Relaxed structures: Fm-3m LiI(100) on P41212 TeO2(101)

5 cells of LiI(100) on 2 of TeO2(101), with [031] along [10-1]; the film is strained by +1.2% and −4.9% in the plane and +1.6% along its normal. The learned potential PET-MAD placed the film on the substrate, for up to three pairs of terminations. DFT then relaxed up to 6 Å on each side of the interface, with the rest of the substrate held and the rest of the film rigid, and the same atoms of each slab alone.

The interface (35 I, 35 Li, 80 O and 40 Te atoms), relaxed in r2SCAN+rVV10:
190
Lattice="0 8.9761 0 -9.5518 0 0 0 0 53.76" pbc="T T F"
O -5.684 0.232 6.966
O -0.908 0.232 6.966
Te -4.819 7.467 7.067
Te -0.043 7.467 7.067
O -8.831 5.413 7.209
O -4.055 5.413 7.209
O -5.524 2.971 7.467
O -0.748 2.971 7.467
Te -6.876 1.696 7.796
Te -2.1 1.696 7.796
O -6.179 6.709 8.146
O -1.404 6.709 8.146
O -8.517 8.15 8.555
O -3.741 8.15 8.555
Te -9.382 4.393 8.691
Te -4.606 4.393 8.691
O -7.988 3.124 8.947
O -3.212 3.124 8.947
O -6.44 1.051 9.534
O -1.664 1.051 9.534
O -7.931 5.573 9.838
O -3.155 5.573 9.838
Te -7.28 7.318 9.829
Te -2.504 7.318 9.829
Te -4.866 1.395 10.978
Te -0.091 1.395 10.978
O -8.893 7.744 11.139
O -4.117 7.744 11.139
O -5.422 3.183 11.19
O -0.646 3.183 11.19
O -5.924 5.796 11.697
O -1.148 5.796 11.697
Te -7.055 4.29 11.999
Te -2.279 4.29 11.999
O -6.008 0.507 12.202
O -1.233 0.507 12.202
O -8.396 1.86 12.622
O -3.62 1.86 12.622
Te -9.443 7.053 12.825
Te -4.667 7.053 12.825
O -8.319 5.567 13.112
O -3.543 5.567 13.112
O -7.82 8.14 13.636
O -3.044 8.14 13.636
O -6.507 3.693 13.701
O -1.731 3.693 13.701
Te -7.273 0.957 13.836
Te -2.497 0.957 13.836
Te -4.885 3.952 15.032
Te -0.109 3.952 15.032
O -8.895 1.215 15.167
O -4.119 1.215 15.167
O -5.432 5.744 15.232
O -0.656 5.744 15.232
O -5.931 8.317 15.756
O -1.155 8.317 15.756
Te -7.055 6.831 16.043
Te -2.279 6.831 16.043
O -6.008 3.049 16.246
O -1.233 3.049 16.246
O -8.396 4.401 16.666
O -3.62 4.401 16.666
Te -9.443 0.618 16.869
Te -4.667 0.618 16.869
O -8.319 8.109 17.156
O -3.543 8.109 17.156
O -7.82 1.705 17.679
O -3.044 1.705 17.679
O -6.507 6.234 17.745
O -1.731 6.234 17.745
Te -7.273 3.498 17.88
Te -2.497 3.498 17.88
Te -4.885 6.493 19.076
Te -0.109 6.493 19.076
O -8.895 3.756 19.211
O -4.119 3.756 19.211
O -5.432 8.285 19.276
O -0.656 8.285 19.276
O -5.931 1.882 19.799
O -1.155 1.882 19.799
Te -7.055 0.396 20.087
Te -2.279 0.396 20.087
O -6.008 5.59 20.29
O -1.233 5.59 20.29
O -8.396 6.942 20.709
O -3.62 6.942 20.709
Te -9.432 3.162 20.925
Te -4.669 3.163 20.92
O -8.34 1.642 21.215
O -3.545 1.654 21.207
O -7.777 4.206 21.679
O -3.043 4.239 21.712
O -6.487 8.77 21.79
O -1.706 8.751 21.784
Te -7.297 6.013 21.937
Te -2.486 6.023 21.923
Te -4.876 0.131 23.113
Te -0.145 0.085 23.105
O -5.429 1.925 23.188
O -0.706 1.869 23.248
O -8.98 6.145 23.219
O -4.051 6.277 23.386
O -6.037 4.509 23.922
O -1.295 4.494 23.959
Te -7.046 2.898 24.225
Te -2.318 2.921 24.237
O -1.336 8.128 24.281
O -6.059 8.268 24.349
O -3.688 0.603 24.796
O -8.553 0.505 24.911
Te -9.443 5.651 24.997
Te -4.734 5.665 25.028
O -8.482 4.067 25.384
O -3.727 4.121 25.449
O -7.726 6.72 25.511
O -6.318 2.272 25.769
O -1.622 2.264 25.803
Te -7.296 8.505 25.927
Te -2.392 8.743 25.922
O -3.162 7.015 26.092
Li -4.756 2.784 26.656
Li -0.014 2.81 26.678
Li -3.16 6.587 28.042
I -9.405 8.054 28.212
I -3.86 0.821 28.451
I -1.601 4.43 28.479
I -5.832 6.2 28.512
I -7.58 2.532 28.752
Li -8.505 5.196 29.009
Li -6.468 8.972 29.162
Li -1.913 4.323 31.453
Li -7.601 2.588 31.642
I -2.79 7.088 31.571
I -0.866 1.681 31.741
I -4.691 3.455 31.699
I -8.531 5.34 31.752
Li -5.574 6.116 31.791
I -6.597 8.832 31.819
Li -3.602 0.844 31.904
Li -0.04 8.001 31.939
I -3.738 0.787 34.767
Li -0.872 1.685 34.767
I -7.559 2.582 34.767
Li -4.693 3.48 34.767
I -1.827 4.377 34.767
Li -8.514 5.275 34.767
I -5.648 6.173 34.767
Li -2.783 7.07 34.767
I -9.469 7.968 34.767
Li -6.603 8.865 34.767
Li -3.738 0.787 37.801
I -0.872 1.685 37.801
Li -7.559 2.582 37.801
I -4.693 3.48 37.801
Li -1.827 4.377 37.801
I -8.514 5.275 37.801
Li -5.648 6.173 37.801
I -2.783 7.07 37.801
Li -9.469 7.968 37.801
I -6.603 8.865 37.801
I -3.738 0.787 40.834
Li -0.872 1.685 40.834
I -7.559 2.582 40.834
Li -4.693 3.48 40.834
I -1.827 4.377 40.834
Li -8.514 5.275 40.834
I -5.648 6.173 40.834
Li -2.783 7.07 40.834
I -9.469 7.968 40.834
Li -6.603 8.865 40.834
I -0.869 1.675 43.787
I -4.69 3.47 43.787
I -8.511 5.266 43.787
I -2.78 7.061 43.787
I -6.6 8.856 43.787
Li -3.745 0.778 43.961
Li -7.566 2.573 43.961
Li -1.835 4.368 43.961
Li -5.655 6.163 43.961
Li -9.476 7.959 43.961
Li -0.882 1.689 46.597
Li -4.703 3.484 46.597
Li -8.524 5.279 46.597
Li -2.793 7.074 46.597
Li -6.613 8.87 46.597
I -3.749 0.79 46.895
I -7.569 2.585 46.895
I -1.838 4.38 46.895
I -5.659 6.176 46.895
I -9.48 7.971 46.895

The strained slab of Fm-3m LiI(100) alone (35 I and 35 Li atoms), relaxed in r2SCAN+rVV10:
70
Lattice="0 8.9761 0 -9.5518 0 0 0 0 32" pbc="T T F"
I -3.758 0.775 6.901
I -7.583 2.571 6.902
I -1.856 4.367 6.902
I -5.676 6.163 6.902
I -9.493 7.956 6.904
Li -0.892 1.682 7.21
Li -4.698 3.478 7.208
Li -8.502 5.275 7.208
Li -2.788 7.066 7.21
Li -6.631 8.86 7.208
Li -3.754 0.779 9.827
Li -7.583 2.574 9.84
Li -1.86 4.369 9.833
Li -5.673 6.166 9.845
Li -9.488 7.957 9.84
I -0.896 1.673 10.015
I -4.715 3.468 10.016
I -8.537 5.264 10.015
I -2.805 7.059 10.016
I -6.625 8.856 10.015
I -3.762 0.775 12.972
Li -0.897 1.673 12.972
I -7.583 2.57 12.972
Li -4.718 3.468 12.972
I -1.852 4.366 12.972
Li -8.538 5.263 12.972
I -5.673 6.161 12.972
Li -2.807 7.058 12.972
I -9.494 7.956 12.972
Li -6.628 8.854 12.972
Li -3.762 0.775 16.005
I -0.897 1.673 16.005
Li -7.583 2.57 16.005
I -4.718 3.468 16.005
Li -1.852 4.366 16.005
I -8.538 5.263 16.005
Li -5.673 6.161 16.005
I -2.807 7.058 16.005
Li -9.494 7.956 16.005
I -6.628 8.854 16.005
I -3.762 0.775 19.038
Li -0.897 1.673 19.038
I -7.583 2.57 19.038
Li -4.718 3.468 19.038
I -1.852 4.366 19.038
Li -8.538 5.263 19.038
I -5.673 6.161 19.038
Li -2.807 7.058 19.038
I -9.494 7.956 19.038
Li -6.628 8.854 19.038
I -0.894 1.663 21.991
I -4.715 3.459 21.991
I -8.536 5.254 21.991
I -2.804 7.049 21.991
I -6.625 8.844 21.991
Li -3.77 0.766 22.165
Li -7.59 2.561 22.165
Li -1.859 4.356 22.165
Li -5.68 6.152 22.165
Li -9.501 7.947 22.165
Li -0.907 1.677 24.801
Li -4.728 3.472 24.801
Li -8.549 5.267 24.801
Li -2.817 7.063 24.801
Li -6.638 8.858 24.801
I -3.774 0.778 25.099
I -7.594 2.573 25.099
I -1.863 4.369 25.099
I -5.684 6.164 25.099
I -9.505 7.959 25.099
